Relaxed surfaces of Lu2Sc2C3 (I213)

Miller indices refer to the conventional cell with roughly a = 7.4 Å. A slab's termination, or an adsorbate's site, needn't be the most stable one. Unless it was free, the lattice is the bulk crystal's, which may come from another functional.

A (100) slab (18 C, 12 Lu and 12 Sc atoms), relaxed in r2SCAN+rVV10 with the first 16 atoms held:
42
Lattice="7.3992 0 0 0 7.3992 0 0 0 26.3388" pbc="T T F"
C 5.549 0.999 11.32
C 1.85 2.701 11.32
Lu 0.358 0.358 11.677
Lu 7.041 3.342 11.677
C 0 5.549 12.318
Sc 2.181 5.218 12.838
Sc 5.218 5.881 12.838
C 2.701 0 13.169
C 4.698 3.7 13.169
Sc 5.218 1.518 13.501
Sc 2.181 2.181 13.501
C 0 1.85 14.02
Lu 7.041 4.057 14.661
Lu 0.358 7.041 14.661
C 1.85 4.698 15.019
C 5.549 6.4 15.019
Lu 4.416 3.898 7.884
Lu 2.983 7.198 7.886
C 3.7 1.849 8.692
Sc 5.869 1.447 9.181
Sc 1.53 2.251 9.181
C 1.044 0.038 9.402
C 6.358 3.66 9.401
C 3.7 5.548 9.433
Sc 1.521 5.295 9.9
Sc 5.879 5.802 9.899
C 3.701 5.549 10.914
Lu 3.357 0.368 10.952
Lu 4.043 3.331 10.953
C 3.701 1.85 15.424
Lu 4.043 4.068 15.386
Lu 3.357 7.031 15.386
Sc 5.879 1.597 16.439
Sc 1.521 2.104 16.439
C 3.7 1.851 16.905
C 6.358 3.739 16.938
C 1.044 7.362 16.937
Sc 1.53 5.148 17.158
Sc 5.869 5.952 17.158
C 3.7 5.55 17.647
Lu 2.983 0.201 18.453
Lu 4.416 3.501 18.454

A (110) slab (24 C, 16 Lu and 16 Sc atoms), relaxed in r2SCAN+rVV10:
56
Lattice="7.3992 0 0 0 10.4641 0 0 0 25.7041" pbc="T T F"
C 3.08 8.798 8.042
Sc 1.72 2.732 8.37
C 3.794 2.328 8.523
Sc 5.132 8.074 8.501
C 7.311 7.513 8.745
Lu 0.44 9.75 8.835
Lu 4.039 4.654 8.941
Sc 5.837 1.92 9.008
Sc 2.132 7.286 9.09
Lu 3.393 0.126 9.216
Lu 7.033 5.389 9.403
C 1.834 4.593 9.612
C 5.643 10.048 9.711
C 1.154 1.346 9.982
C 4.588 6.571 10.191
C 5.548 3.473 10.621
Lu 3.364 2.634 11.027
Lu 6.977 7.92 11.103
C 1.781 8.554 11.067
Lu 0.338 3.163 11.393
Sc 2.128 5.743 11.559
Lu 4 8.409 11.557
Sc 5.823 0.491 11.719
Sc 1.512 0.087 11.89
Sc 5.183 5.228 11.984
C 7.337 5.822 12.106
C 3.648 0.773 12.406
C 2.534 3.931 12.766
C 6.233 9.149 12.938
C 7.348 1.843 13.298
C 3.638 7.259 13.598
Sc 1.484 7.852 13.72
Sc 5.212 2.529 13.814
Sc 2.123 2.125 13.985
Lu 0.3 4.671 14.147
Sc 5.827 7.337 14.145
Lu 4.037 9.917 14.311
C 5.48 4.526 14.637
Lu 3.277 5.16 14.601
Lu 7.064 10.446 14.678
C 1.849 9.607 15.083
C 0.889 6.509 15.513
C 4.854 1.27 15.722
C 1.944 3.032 15.993
C 5.533 8.487 16.092
Lu 3.333 7.691 16.301
Lu 7.092 2.49 16.488
Sc 5.832 5.794 16.614
Sc 2.137 0.696 16.696
Lu 0.339 8.426 16.763
Lu 4.139 3.33 16.869
C 3.612 5.567 16.959
C 0.094 0.288 17.181
Sc 1.433 5.006 17.203
Sc 5.42 10.348 17.334
C 6.779 4.282 17.662

A (100) slab (30 C, 20 Lu and 20 Sc atoms), relaxed in r2SCAN+rVV10 with the first 26 atoms held:
70
Lattice="7.3992 0 0 0 7.3992 0 0 0 33.738" pbc="T T F"
Sc 5.218 1.518 13.501
Sc 2.181 2.181 13.501
C 0 1.85 14.02
Lu 7.041 4.057 14.661
Lu 0.358 7.041 14.661
C 1.85 4.698 15.019
C 5.549 6.4 15.019
Lu 4.057 4.057 15.377
Lu 3.342 7.041 15.377
C 3.7 1.85 16.018
Sc 5.881 1.518 16.537
Sc 1.518 2.181 16.537
C 0.999 0 16.869
C 6.4 3.7 16.869
Sc 1.518 5.218 17.201
Sc 5.881 5.881 17.201
C 3.7 5.549 17.72
Lu 3.342 0.358 18.361
Lu 4.057 3.342 18.361
C 5.549 0.999 18.719
C 1.85 2.701 18.719
Lu 0.358 0.358 19.077
Lu 7.041 3.342 19.077
C 0 5.549 19.718
Sc 2.181 5.218 20.237
Sc 5.218 5.881 20.237
Lu 4.424 3.911 7.886
Lu 2.968 7.183 7.886
C 3.698 1.847 8.675
Sc 5.871 1.442 9.147
Sc 1.527 2.255 9.146
C 1.04 0.045 9.366
C 6.354 3.651 9.367
C 3.699 5.547 9.457
Sc 1.494 5.308 9.924
Sc 5.905 5.788 9.923
Lu 3.372 0.379 10.934
Lu 4.027 3.318 10.933
C 3.699 5.548 10.944
C 5.562 1.032 11.285
C 1.835 2.667 11.284
Lu 0.383 0.387 11.651
Lu 7.016 3.31 11.651
C 0 5.548 12.099
Sc 2.212 5.27 12.813
Sc 5.186 5.828 12.813
C 2.662 0.053 13.197
C 4.736 3.646 13.197
C 4.736 3.753 20.541
C 2.662 7.346 20.541
Sc 5.186 1.571 20.925
Sc 2.212 2.129 20.925
C 0 1.851 21.639
Lu 7.016 4.089 22.087
Lu 0.383 7.012 22.087
C 1.835 4.732 22.454
C 5.562 6.368 22.453
C 3.699 1.851 22.794
Lu 4.027 4.081 22.805
Lu 3.372 7.02 22.804
Sc 5.905 1.612 23.815
Sc 1.494 2.092 23.814
C 3.699 1.852 24.281
C 6.354 3.748 24.371
C 1.04 7.354 24.372
Sc 1.527 5.145 24.592
Sc 5.871 5.957 24.591
C 3.698 5.552 25.063
Lu 2.968 0.217 25.852
Lu 4.424 3.489 25.852
